Relaxed surfaces of KHfAsO5 (Pna21)

Miller indices refer to the conventional cell with roughly a = 13.6 Å, b = 6.8 Å, c = 11.2 Å. A slab's termination, or an adsorbate's site, needn't be the most stable one. Unless it was free, the lattice is the bulk crystal's, which may come from another functional.

A (011) slab (16 As, 16 Hf, 16 K and 80 O atoms), relaxed in r2SCAN with the first 48 atoms held:
128
Lattice="13.1605 0 0 0 13.6194 0 0 0 27.4428" pbc="T T F"
O 2.156 9.849 11.761
O 8.736 10.581 11.761
O 4.135 1.436 11.882
O 2.15 3.431 11.944
O 8.731 3.378 11.944
O 10.715 5.374 11.882
O 2.145 6.862 11.907
K 10.968 8.315 11.871
K 4.388 12.114 11.871
O 8.725 13.567 11.907
As 3.17 2.429 12.837
As 9.75 4.38 12.837
Hf 3.195 8.537 12.771
Hf 9.776 11.892 12.771
K 6.954 8.678 12.868
K 0.374 11.752 12.868
K 6.762 1.868 13.188
K 0.181 4.942 13.188
O 4.55 7.008 13.598
O 11.13 13.422 13.598
O 10.787 3.337 13.674
O 4.207 3.473 13.674
O 4.342 9.868 13.701
O 10.922 10.561 13.701
O 2.259 1.45 13.844
O 8.839 5.359 13.844
O 1.925 8.26 14.398
O 8.505 12.169 14.398
O 0.159 0.052 15.202
O 6.739 6.758 15.202
As 5.056 6.868 15.196
O 11.291 8.082 15.24
O 0.194 10.241 15.19
O 6.774 10.188 15.19
O 4.711 12.347 15.24
As 11.636 13.561 15.196
O 0.035 3.039 15.28
O 6.615 3.771 15.28
O 5.081 1.417 15.473
O 11.661 5.393 15.473
Hf 11.289 10.124 15.629
Hf 4.709 10.305 15.629
Hf 1.414 1.727 15.727
Hf 11.228 3.314 15.731
Hf 4.647 3.496 15.731
Hf 7.994 5.082 15.727
As 1.46 9.239 15.674
As 8.04 11.19 15.674
O 5.1 7.959 8.548
O 8.25 8.309 8.467
O 1.67 12.121 8.467
O 11.68 12.47 8.548
O 3.792 0.156 9.223
O 10.373 6.653 9.223
K 11.531 1.28 9.299
K 4.95 5.53 9.299
O 3.571 3.016 9.356
O 10.151 3.793 9.356
O 10.337 10.136 9.409
O 3.757 10.293 9.409
As 8.73 7.076 9.492
O 1.663 8.234 9.493
O 8.243 12.195 9.493
As 2.15 13.353 9.492
O 1.334 1.256 9.633
O 8.669 1.402 9.64
O 2.089 5.408 9.64
O 7.914 5.554 9.633
As 4.935 9.089 9.706
As 11.515 11.34 9.706
O 6.368 3.017 9.753
O 12.948 3.793 9.753
Hf 8.365 10.066 9.91
Hf 1.785 10.363 9.91
Hf 4.889 1.686 9.976
Hf 1.728 3.36 9.963
Hf 8.308 3.45 9.963
Hf 11.469 5.124 9.976
O 6.344 10.002 10.071
O 12.924 10.427 10.071
As 1.447 6.821 10.376
As 8.027 13.608 10.376
O 6.356 0.294 10.589
O 12.936 6.516 10.589
O 8.616 7.987 10.928
O 2.036 12.443 10.928
O 4.573 8.381 11.219
O 11.154 12.049 11.219
O 10.878 1.272 15.904
O 4.298 5.537 15.904
O 4.693 8.236 16.138
O 11.273 12.193 16.138
As 4.378 0.08 16.215
As 10.958 6.73 16.215
O 9.253 10.151 16.227
O 2.672 10.279 16.227
O 2.77 3.052 16.304
O 9.35 3.758 16.304
O 2.74 0.144 16.472
O 9.32 6.666 16.472
O 1.099 8.154 16.925
O 7.679 12.276 16.925
K 7.512 1.897 17.296
K 0.932 4.913 17.296
K 7.266 8.174 17.485
K 0.685 12.255 17.485
O 0.645 1.41 17.618
O 7.225 5.4 17.618
O 11.932 9.992 17.626
O 5.351 10.437 17.626
O 11.791 3.359 17.718
O 5.211 3.451 17.718
O 5.106 0.032 17.773
O 11.687 6.778 17.773
Hf 12.826 8.411 18.324
Hf 6.246 12.018 18.324
As 12.703 2.222 18.691
As 6.123 4.587 18.691
K 3.456 7.835 18.885
K 10.037 12.594 18.885
K 3.048 2.388 19.039
K 9.628 4.422 19.039
O 11.665 1.094 19.313
O 5.085 5.716 19.313
O 0.547 3.179 19.607
O 7.127 3.63 19.607
O 0.74 8.478 19.79
O 7.32 11.951 19.79

A (100) slab (8 As, 8 Hf, 8 K and 40 O atoms), relaxed in r2SCAN with the first 42 atoms held:
64
Lattice="6.7935 0 0 0 11.2716 0 0 0 31.7242" pbc="T T F"
O 0.356 4.35 12.091
O 6.616 7.224 12.111
O 0.223 1.458 12.389
Hf 1.758 2.897 12.367
O 6.597 10.075 12.431
O 3.2 4.439 12.484
O 3.62 7.094 12.525
Hf 5.155 8.533 12.548
O 3.22 1.588 12.803
O 3.753 9.986 12.823
As 0.042 0.138 13.433
K 5.282 3.395 13.994
Hf 3.424 0.126 14.135
O 5.519 0.472 14.426
O 1.313 3.135 14.446
K 1.414 6.318 14.357
O 1.375 11.149 14.412
O 5.489 8.334 14.59
O 3.415 1.713 15.664
As 2.308 2.971 15.804
O 3.622 10.052 15.81
O 3.172 4.416 15.914
As 4.485 8.607 15.921
O 3.378 7.349 16.06
O 1.304 2.698 17.134
O 5.418 5.513 17.312
O 1.274 6.107 17.298
O 5.48 8.771 17.279
K 5.379 0.682 17.367
Hf 3.369 5.762 17.59
K 1.512 9.031 17.73
As 6.752 5.774 18.291
O 3.041 4.35 18.901
O 3.574 7.224 18.921
O 3.174 1.458 19.199
Hf 1.639 2.897 19.176
O 3.593 10.075 19.24
O 0.197 4.439 19.293
O 6.57 7.094 19.335
Hf 5.035 8.533 19.358
O 0.177 1.588 19.613
O 6.438 9.986 19.633
O 4.617 8.372 7.8
K 2.29 8.399 8.829
O 6.791 9.824 8.939
As 5.74 8.533 8.981
O 6.71 7.089 9.16
K 5.27 0.128 10.416
O 2.139 5.959 10.456
O 4.866 8.701 10.501
O 4.829 5.421 10.577
Hf 0.041 5.914 10.808
As 3.466 5.784 11.477
As 3.327 0.148 20.247
Hf 6.752 0.278 20.916
O 1.964 11.057 21.148
O 1.928 3.065 21.223
O 4.654 0.324 21.268
K 1.523 5.763 21.308
O 0.084 1.453 22.564
As 1.053 2.897 22.743
O 0.003 4.188 22.785
K 4.504 2.763 22.895
O 2.176 2.736 23.924

A (201) slab (16 As, 16 Hf, 16 K and 80 O atoms), relaxed in r2SCAN with the first 50 atoms held:
128
Lattice="6.7935 0 0 0 26.3379 0 0 0 27.5068" pbc="T T F"
O 1.313 9.542 11.745
O 2.084 22.711 11.745
K 1.512 3.242 11.776
K 1.885 16.411 11.776
O 3.574 1.08 11.86
O 6.616 14.249 11.86
O 6.57 0.754 12.148
O 3.415 7.695 12.052
O 3.62 13.923 12.148
O 6.775 20.864 12.052
As 2.308 8.7 12.822
As 1.088 21.868 12.822
Hf 5.035 1.975 12.911
Hf 5.155 15.144 12.911
K 5.379 5.932 12.977
K 4.811 19.101 12.977
K 1.414 12.313 13.314
K 1.982 25.481 13.314
O 3.593 3.355 13.609
O 6.597 16.524 13.609
O 3.172 9.879 13.664
O 0.225 23.048 13.664
O 1.304 7.777 13.82
O 2.092 20.946 13.82
O 6.438 3.076 13.898
O 3.753 16.245 13.898
O 4.701 0.748 14.556
O 5.489 13.917 14.556
O 3.174 5.649 14.945
O 0.223 18.818 14.945
As 3.355 3.979 15.156
As 0.042 17.148 15.156
O 3.378 12.314 15.305
O 0.018 25.483 15.305
O 0.177 5.546 15.367
O 5.418 10.095 15.428
O 3.22 18.715 15.367
O 4.772 23.264 15.428
Hf 1.639 6.892 15.671
O 1.274 10.611 15.723
Hf 1.758 20.061 15.671
O 2.122 23.78 15.723
As 5.705 0.294 15.836
Hf 6.766 3.606 15.751
Hf 3.369 10.165 15.794
As 4.485 13.463 15.836
Hf 3.424 16.775 15.751
Hf 0.027 23.333 15.794
O 2.022 3.25 15.86
O 1.375 16.419 15.86
O 6.656 6.984 7.401
O 3.534 20.153 7.401
O 5.818 4.346 8.862
As 0.006 7.45 8.927
O 4.373 17.515 8.862
As 3.391 20.619 8.927
O 0.239 9.179 9.088
O 3.158 22.348 9.088
O 3.573 2.636 9.396
O 6.617 15.805 9.396
O 3.141 9.047 9.46
O 0.256 22.216 9.46
O 5.389 0.358 9.658
O 4.801 13.527 9.658
O 1.364 6.856 9.838
O 0.455 11.911 9.842
O 2.032 20.025 9.838
O 2.942 25.08 9.842
O 1.291 1.041 9.933
As 4.663 3.871 9.884
Hf 1.656 10.298 9.892
O 2.105 14.21 9.933
As 5.527 17.04 9.884
Hf 1.741 23.467 9.892
Hf 3.372 0.701 9.989
O 5.407 7.293 9.959
Hf 0.025 13.87 9.989
O 4.784 20.462 9.959
Hf 3.362 7.148 10.065
Hf 0.035 20.317 10.065
O 3.595 5.137 10.414
O 6.595 18.306 10.414
As 6.786 0.185 10.558
As 3.405 13.354 10.558
K 5.213 10.15 10.727
O 3.089 11.695 10.666
K 4.977 23.319 10.727
O 0.308 24.864 10.666
O 5.334 3.322 11.387
O 4.856 16.491 11.387
O 3.067 8.27 16.104
O 0.33 21.438 16.104
O 4.674 3.778 16.184
O 5.516 16.947 16.184
As 6.772 9.801 16.383
As 3.418 22.969 16.383
O 6.608 1.572 16.458
O 0.184 8.138 16.539
O 3.582 14.741 16.458
O 3.212 21.307 16.539
K 4.918 6.474 17.062
O 5.495 12.991 17.123
K 5.273 19.643 17.062
O 4.695 26.16 17.123
O 2.069 6.124 17.565
O 1.328 19.293 17.565
O 3.502 10.556 17.761
O 6.688 23.725 17.761
K 2.195 1.647 17.94
O 0.21 4.013 17.878
K 1.202 14.816 17.94
O 3.187 17.182 17.878
O 6.623 10.264 18.026
O 3.567 23.433 18.026
Hf 5.059 11.52 18.478
Hf 5.132 24.689 18.478
As 1.355 5.013 18.691
As 2.042 18.181 18.691
K 1.682 8.47 19.04
K 1.715 21.639 19.04
O 2.59 4.05 19.271
O 0.806 17.219 19.271
K 5.133 4.03 19.83
O 0.462 5.941 19.752
K 5.057 17.199 19.83
O 2.935 19.11 19.752
O 4.963 12.085 20.18
O 5.228 25.254 20.18

A (210) slab (24 As, 24 Hf, 24 K and 120 O atoms), relaxed in r2SCAN:
192
Lattice="11.2716 0 0 0 19.2379 0 0 0 30.0378" pbc="T T F"
O 8.998 6.061 7.563
O 6.923 18.424 7.745
O 1.886 1.966 8.039
O 6.667 7.565 7.99
K 9.608 18.75 7.971
O 1.783 11.78 8.08
O 10.851 14.435 8.088
O 1.567 18.094 8.073
O 1.561 4.736 8.549
K 4.087 5.799 8.479
As 7.714 6.256 8.559
O 3.622 8.657 8.621
Hf 2.558 0.176 8.832
K 11.11 6.84 8.817
O 6.686 4.988 8.878
Hf 3.069 10.513 9.01
O 5.018 10.753 9.027
Hf 0.595 12.976 9.028
As 1.559 3.214 9.133
As 8.364 15.323 9.094
As 6.073 18.362 9.14
O 4.585 19.222 9.12
Hf 5.63 8.792 9.16
O 10.059 14.271 9.352
O 5.663 16.803 9.699
O 8.963 16.791 9.851
K 0.559 16.621 9.982
O 0.263 2.761 10.11
O 8.394 6.836 10.084
O 1.567 9.566 10.134
O 1.846 14.084 10.078
K 6.342 2.737 10.194
O 3.029 3.019 10.168
O 10.162 9.208 10.268
O 7.033 9.387 10.376
O 11.081 11.743 10.394
O 7.518 14.583 10.397
O 7.005 19.075 10.406
O 5.158 7.267 10.523
O 4.563 14.08 10.463
O 1.746 0.228 10.601
O 10.029 0.041 10.716
K 6.682 11.989 10.73
O 3.06 11.755 10.804
As 0.156 10.135 10.855
As 3.141 13.431 11.019
Hf 8.509 8.444 11.347
Hf 5.819 15.639 11.367
Hf 0.165 1.144 11.466
Hf 8.504 18.07 11.457
As 2.972 3.221 11.919
As 5.695 6.721 12.026
O 2.722 4.861 12.109
O 5.957 5.058 12.126
O 7.198 16.76 12.255
O 4.473 2.635 12.375
O 0.387 10.103 12.519
O 8.407 10.228 12.525
O 4.3 16.274 12.478
O 10.048 17.024 12.538
O 1.76 2.287 12.582
K 9.015 5.127 12.585
O 7.105 7.452 12.584
K 3.274 9.628 12.645
O 2.737 13.788 12.613
O 10.074 2.259 12.667
O 7.394 2.684 12.732
O 9.896 7.695 12.668
O 6.147 13.988 12.722
K 3.487 19.006 12.682
O 1.431 16.676 12.778
K 8.933 14.566 12.891
O 8.321 0.109 13.13
O 4.478 7.195 13.095
O 1.575 7.387 13.13
O 0.443 19.184 13.203
As 8.629 1.745 13.386
As 0.115 17.542 13.411
Hf 5.772 3.731 13.816
Hf 2.874 6.058 13.823
Hf 0.027 8.404 13.82
Hf 2.904 15.55 13.766
As 8.549 10.462 14.178
As 5.751 13.756 14.335
O 8.711 12.141 14.407
O 4.288 4.743 14.559
O 5.412 12.134 14.57
K 0.654 12.043 14.663
O 1.429 4.926 14.824
O 9.959 9.768 14.815
O 7.198 4.492 14.945
O 4.443 14.672 14.879
K 6.318 17.175 14.913
O 5.536 2.008 14.984
O 1.609 9.471 15.009
O 7.245 9.813 15.029
O 3.188 17.291 14.982
O 8.824 1.993 15.055
K 0.682 2.109 15.125
O 1.562 14.792 15.092
O 11.172 17.275 15.054
O 10.079 4.611 15.159
O 4.323 9.516 15.223
O 7.065 14.357 15.214
K 6.29 7.24 15.375
O 11.047 7.15 15.468
O 9.924 14.54 15.478
O 3.076 7.143 15.631
As 0.116 5.527 15.703
As 2.913 8.821 15.86
Hf 5.662 10.88 16.218
Hf 8.51 13.226 16.215
Hf 0.136 15.552 16.222
Hf 8.54 3.734 16.272
As 5.751 1.742 16.626
As 2.993 17.539 16.652
O 6.079 0.1 16.835
O 7.211 11.897 16.908
O 10.113 12.089 16.943
O 2.686 19.174 16.908
K 3.298 4.717 17.147
O 7.067 2.608 17.26
O 0.511 5.296 17.316
O 1.758 16.6 17.306
K 9.123 0.278 17.356
O 8.373 5.496 17.425
K 8.909 9.656 17.393
O 4.26 11.589 17.37
O 4.439 17.025 17.371
O 4.413 2.26 17.5
O 2.771 9.056 17.513
O 6.023 9.181 17.519
O 1.469 11.832 17.453
K 3.379 14.157 17.453
O 7.396 16.997 17.456
O 9.936 3.01 17.56
O 10.108 16.649 17.663
O 1.562 2.524 17.782
O 0.322 14.226 17.911
O 8.358 14.423 17.929
As 0.06 12.562 18.012
As 8.608 16.063 18.119
Hf 2.868 1.214 18.581
Hf 5.801 18.14 18.572
Hf 0.183 3.645 18.671
Hf 2.873 10.84 18.691
As 8.777 5.853 19.018
O 8.696 7.529 19.234
As 5.792 9.149 19.183
O 4.393 0.005 19.322
K 1.047 7.295 19.307
O 7.382 19.056 19.437
O 10.793 12.017 19.515
O 1.369 0.208 19.632
O 1.883 4.701 19.641
O 10.199 5.204 19.575
O 5.445 7.541 19.643
O 1.398 9.897 19.661
O 4.526 10.076 19.77
K 0.706 16.547 19.843
O 7.203 9.717 19.904
O 8.665 16.265 19.87
O 5.899 16.523 19.928
O 7.481 5.2 19.96
O 2.758 12.448 19.954
K 6.195 2.663 20.056
O 3.327 2.493 20.187
O 0.027 2.481 20.339
O 4.424 5.013 20.685
O 10.221 0.062 20.918
As 0.437 0.921 20.898
As 2.728 3.961 20.944
Hf 11.266 10.492 20.878
As 7.194 16.07 20.905
Hf 6.231 6.307 21.009
O 10.654 8.53 21.011
Hf 8.705 8.77 21.028
K 5.474 12.443 21.22
O 1.05 14.296 21.159
Hf 8.194 19.107 21.205
O 9.258 10.627 21.417
As 2.078 13.028 21.478
O 7.197 14.548 21.489
K 9.722 13.485 21.559
O 7.203 1.189 21.964
O 5.215 4.848 21.95
O 7.419 7.503 21.958
O 1.031 11.719 22.047
O 7.522 17.318 21.999
K 3.972 0.533 22.067
O 1.287 0.86 22.292
O 3.362 13.223 22.475
